Relaxed structures from a DFT study of the aqueous equilibrium [TeOF4(OH)]⁻ ⇌ [TeO2F4]²⁻ + H⁺

They can include metastable forms and fragments. Learned potentials proposed many of the starting structures.

A dissolved species (4 F, 1 H, 2 O and 1 Te atoms, charge -1, singlet), relaxed in B3LYP-D4 in a continuum of water:
8
pbc="F F F"
Te -0.197 0.05 0.171
F -0.948 -1.237 -1.075
F -1.989 -0.082 0.938
F -0.969 1.341 -1.069
F 0.222 -1.551 1.201
O 0.412 1.262 1.397
O 1.379 -0.179 -0.955
H 2.089 0.396 -0.608

A dissolved species (4 F, 1 H, 2 O and 1 Te atoms, charge -1, singlet), relaxed in B3LYP-D4 in a continuum of water:
8
pbc="F F F"
Te -0.36 -0.158 0.041
F -0.23 0.385 1.917
F -0.281 -0.539 -1.876
F -1.427 1.428 -0.326
F 1.004 -1.527 0.363
O -1.783 -1.265 0.326
O 1.116 1.076 -0.28
H 1.962 0.6 -0.165

A dissolved species (4 F, 1 H, 2 O and 1 Te atoms, charge -1, singlet), relaxed in B3LYP-D4 in a continuum of water:
8
pbc="F F F"
Te 0.091 0.189 0.289
F 1.077 1.358 -0.922
F 0.898 -1.219 -0.803
F -0.548 -1.324 1.339
F 1.773 -0.012 1.26
O -0.569 1.501 1.371
O -1.432 0.091 -0.921
H -1.289 -0.584 -1.612

A dissolved species with 12 outer waters (4 F, 25 H, 14 O and 1 Te atoms, charge -1, singlet), relaxed in B3LYP-D4 in a continuum of water:
44
pbc="F F F"
Te -2.301 -0.59 0.259
F -3.914 0.006 -0.65
F -3.168 -2.329 0.24
F -3.409 -0.215 1.819
F -1.874 1.299 0.285
O -0.879 -1.122 1.311
O -1.61 -0.793 -1.517
H -0.769 -1.413 -1.572
O -0.011 3.704 -1.342
H 0.211 3.391 -0.436
H -0.353 2.912 -1.821
O -0.737 1.531 -2.907
H -1.064 0.757 -2.407
H 0.202 1.316 -3.129
O 0.163 -3.56 0.656
H -0.197 -2.683 0.944
H 1.029 -3.632 1.086
O -1.607 -2.553 3.65
H -1.68 -3.446 3.25
H -1.381 -1.983 2.886
O 1.964 1.15 -3.396
H 2.22 0.564 -2.648
H 2.233 2.055 -3.116
O 0.743 2.892 1.219
H 1.038 1.947 1.179
H 1.528 3.395 1.486
O 1.431 0.253 1.078
H 0.575 -0.244 1.168
H 1.962 -0.007 1.847
O -1.675 -4.991 2.175
H -0.983 -4.608 1.587
H -1.254 -5.756 2.595
O 0.41 -2.303 -1.798
H 0.393 -2.889 -1.005
H 1.208 -1.733 -1.666
O 2.474 -0.588 -1.291
H 2.174 -0.265 -0.403
H 3.359 -0.957 -1.156
O 2.464 3.747 -2.494
H 1.564 3.824 -2.081
H 2.473 4.405 -3.206
O -1.332 2.981 3.074
H -0.575 2.98 2.443
H -1.043 3.55 3.802

A dissolved species (4 F, 2 O and 1 Te atoms, charge -2, singlet), relaxed in B3LYP-D4 in a continuum of water:
7
pbc="F F F"
Te 0 0 0
F -1.545 -1.19 0.455
F -0.874 0.467 -1.74
F 0.874 -0.467 1.74
F 1.545 1.191 -0.455
O 0.854 -1.419 -0.811
O -0.854 1.419 0.811

A dissolved species with 12 outer waters (4 F, 24 H, 14 O and 1 Te atoms, charge -2, singlet), relaxed in B3LYP-D4 in a continuum of water:
43
pbc="F F F"
Te 1.493 -0.583 -0.392
F 0.754 -1.904 -1.653
F 2.052 0.558 -1.903
F 0.913 -1.7 1.132
F 2.232 0.762 0.88
O 3.13 -1.441 -0.42
O -0.142 0.293 -0.337
O -3.503 0.399 2.638
H -4.144 1.039 2.296
H -2.611 0.782 2.416
O -3.538 -1.868 1.035
H -3.548 -1.076 1.624
H -3.139 -1.539 0.194
O 1.451 3.934 -2.052
H 0.596 3.433 -2.039
H 1.206 4.85 -2.249
O 3.126 -4.143 -0.256
H 4.063 -4.389 -0.261
H 3.12 -3.152 -0.305
O 2.017 3.555 0.621
H 2.123 2.588 0.7
H 1.878 3.713 -0.344
O 5.126 -0.781 1.331
H 5.757 -1.505 1.21
H 4.383 -0.993 0.716
O -0.811 2.416 -1.872
H -1.475 2.861 -1.325
H -0.516 1.641 -1.33
O -2.391 -0.902 -1.293
H -1.542 -0.498 -0.983
H -2.909 -0.158 -1.634
O -0.442 3.974 1.732
H 0.452 3.87 1.312
H -0.998 4.364 1.041
O -6.09 -2.728 0.572
H -5.172 -2.385 0.727
H -6.555 -1.995 0.142
O 1.787 -5.044 -2.505
H 2.151 -5.917 -2.713
H 2.288 -4.747 -1.708
O -1.022 1.279 2.065
H -0.682 0.888 1.225
H -0.87 2.248 1.967
